Relaxed surfaces of ZnNiSb (F-43m)

Miller indices refer to the conventional cell with roughly a = 5.9 Å. A slab's termination, or an adsorbate's site, needn't be the most stable one. Unless it was free, the lattice is the bulk crystal's, which may come from another functional.

A (111) slab with C added as an adsorbate (1 C, 9 Ni, 9 Sb and 9 Zn atoms), relaxed in RPBE with the first 18 atoms held:
28
Lattice="0 7.3678 0 -6.3807 3.6839 0 0 0 22.9631" pbc="T T F"
Zn -4.254 2.456 6.1
Zn 0 2.456 6.1
Zn -2.127 6.14 6.1
Ni -2.127 1.228 6.806
Ni -4.254 4.912 6.806
Ni 0 4.912 6.806
Sb 0 0 7.557
Sb -2.127 3.684 7.557
Sb -4.254 7.368 7.557
Zn -2.127 1.228 9.363
Zn -4.254 4.912 9.363
Zn 0 4.912 9.363
Ni 0 0 10.232
Ni -2.127 3.684 10.232
Ni -4.254 7.368 10.232
Sb -4.254 2.456 11.1
Sb 0 2.456 11.1
Sb -2.127 6.14 11.1
Zn -0.182 7.263 12.767
Zn -1.988 3.66 12.978
Zn -4.205 7.5 12.978
Ni -4.295 2.769 13.75
Ni -6.131 5.947 13.75
Ni -2.125 6.141 13.703
C -5.136 4.402 13.938
Sb -2.19 1.279 14.631
Sb -6.368 8.515 14.631
Sb -3.782 5.184 15.357

A (111) slab with C added as an adsorbate (1 C, 9 Ni, 9 Sb and 9 Zn atoms), relaxed in RPBE with the first 18 atoms held:
28
Lattice="0 7.3678 0 -6.3807 3.6839 0 0 0 22.9631" pbc="T T F"
Sb -2.127 1.228 5.935
Sb -4.254 4.912 5.935
Sb 0 4.912 5.935
Ni -4.254 2.456 6.766
Ni 0 2.456 6.766
Ni -2.127 6.14 6.766
Zn 0 0 7.534
Zn -2.127 3.684 7.534
Zn -4.254 7.368 7.534
Sb -4.254 2.456 9.363
Sb 0 2.456 9.363
Sb -2.127 6.14 9.363
Ni 0 0 10.232
Ni -2.127 3.684 10.232
Ni -4.254 7.368 10.232
Zn -2.127 1.228 11.1
Zn -4.254 4.912 11.1
Zn 0 4.912 11.1
Sb 0 7.329 12.698
Sb -2.196 3.772 12.912
Sb -4.185 7.456 12.912
Ni 0 5.064 13.675
Ni -1.762 1.357 13.92
Ni -4.619 5.041 13.92
C 0 1.46 14.49
Zn -4.268 2.496 14.477
Zn -2.113 6.179 14.477
Zn 0 3.347 15.28

A (111) slab with C added as an adsorbate (1 C, 9 Ni, 9 Sb and 9 Zn atoms), relaxed in RPBE with the first 18 atoms held:
28
Lattice="0 7.3678 0 -6.3807 3.6839 0 0 0 22.9631" pbc="T T F"
Sb -2.127 1.228 5.935
Sb -4.254 4.912 5.935
Sb 0 4.912 5.935
Ni -4.254 2.456 6.766
Ni 0 2.456 6.766
Ni -2.127 6.14 6.766
Zn 0 0 7.534
Zn -2.127 3.684 7.534
Zn -4.254 7.368 7.534
Sb -4.254 2.456 9.363
Sb 0 2.456 9.363
Sb -2.127 6.14 9.363
Ni 0 0 10.232
Ni -2.127 3.684 10.232
Ni -4.254 7.368 10.232
Zn -2.127 1.228 11.1
Zn -4.254 4.912 11.1
Zn 0 4.912 11.1
Sb -6.257 3.613 12.831
Sb -2.084 3.745 12.887
Sb -4.286 7.3 12.887
Ni -2.256 1.303 13.61
Ni -4.162 4.917 13.718
Ni -6.339 8.514 13.718
Zn -4.271 2.466 14.453
Zn -0.004 2.382 14.675
Zn -2.065 6.18 14.675
C -1.032 0.596 14.772

A (111) slab (9 Ni, 9 Sb and 9 Zn atoms), relaxed in RPBE with the first 18 atoms held:
27
Lattice="0 7.3678 0 -6.3807 3.6839 0 0 0 22.9631" pbc="T T F"
Zn -4.254 2.456 6.1
Zn 0 2.456 6.1
Zn -2.127 6.14 6.1
Ni -2.127 1.228 6.806
Ni -4.254 4.912 6.806
Ni 0 4.912 6.806
Sb 0 0 7.557
Sb -2.127 3.684 7.557
Sb -4.254 7.368 7.557
Zn -2.127 1.228 9.363
Zn -4.254 4.912 9.363
Zn 0 4.912 9.363
Ni 0 0 10.232
Ni -2.127 3.684 10.232
Ni -4.254 7.368 10.232
Sb -4.254 2.456 11.1
Sb 0 2.456 11.1
Sb -2.127 6.14 11.1
Zn -6.372 3.689 12.922
Zn -2.119 3.689 12.922
Zn -4.245 7.373 12.922
Ni -4.245 2.462 13.704
Ni -6.371 6.145 13.704
Ni -2.118 6.145 13.704
Sb -2.118 1.233 14.511
Sb -4.245 4.917 14.512
Sb -6.372 8.601 14.511

A (111) slab with CH3 added as an adsorbate (1 C, 3 H, 9 Ni, 9 Sb and 9 Zn atoms), relaxed in RPBE with the first 18 atoms held:
31
Lattice="0 7.3678 0 -6.3807 3.6839 0 0 0 22.9631" pbc="T T F"
Sb -2.127 1.228 5.935
Sb -4.254 4.912 5.935
Sb 0 4.912 5.935
Ni -4.254 2.456 6.766
Ni 0 2.456 6.766
Ni -2.127 6.14 6.766
Zn 0 0 7.534
Zn -2.127 3.684 7.534
Zn -4.254 7.368 7.534
Sb -4.254 2.456 9.363
Sb 0 2.456 9.363
Sb -2.127 6.14 9.363
Ni 0 0 10.232
Ni -2.127 3.684 10.232
Ni -4.254 7.368 10.232
Zn -2.127 1.228 11.1
Zn -4.254 4.912 11.1
Zn 0 4.912 11.1
Sb 0 0.086 12.921
Sb -2.055 3.646 12.921
Sb -4.325 7.33 12.921
Ni -4.208 4.889 13.605
Ni 0 4.971 13.604
Ni -2.173 8.573 13.605
Zn -4.253 2.46 14.242
Zn -2.128 6.143 14.242
Zn 0 2.452 14.739
C 0 2.473 16.743
H 0 1.442 17.124
H -0.896 2.994 17.107
H -5.485 6.678 17.107

A (111) slab with CH3 added as an adsorbate (1 C, 3 H, 9 Ni, 9 Sb and 9 Zn atoms), relaxed in RPBE with the first 18 atoms held:
31
Lattice="0 7.3678 0 -6.3807 3.6839 0 0 0 22.9631" pbc="T T F"
Zn -4.254 2.456 6.1
Zn 0 2.456 6.1
Zn -2.127 6.14 6.1
Ni -2.127 1.228 6.806
Ni -4.254 4.912 6.806
Ni 0 4.912 6.806
Sb 0 0 7.557
Sb -2.127 3.684 7.557
Sb -4.254 7.368 7.557
Zn -2.127 1.228 9.363
Zn -4.254 4.912 9.363
Zn 0 4.912 9.363
Ni 0 0 10.232
Ni -2.127 3.684 10.232
Ni -4.254 7.368 10.232
Sb -4.254 2.456 11.1
Sb 0 2.456 11.1
Sb -2.127 6.14 11.1
Zn 0 0.013 12.926
Zn -2.138 3.678 12.926
Zn -4.243 7.362 12.926
Ni 0 2.438 13.698
Ni -4.238 2.466 13.697
Ni -2.143 6.15 13.697
Sb -2.127 1.228 14.54
Sb -4.254 4.912 14.54
Sb 0 4.913 14.523
C -0.002 4.916 16.729
H -0.909 4.407 17.073
H -5.488 8.071 17.074
H -6.372 9.641 17.07
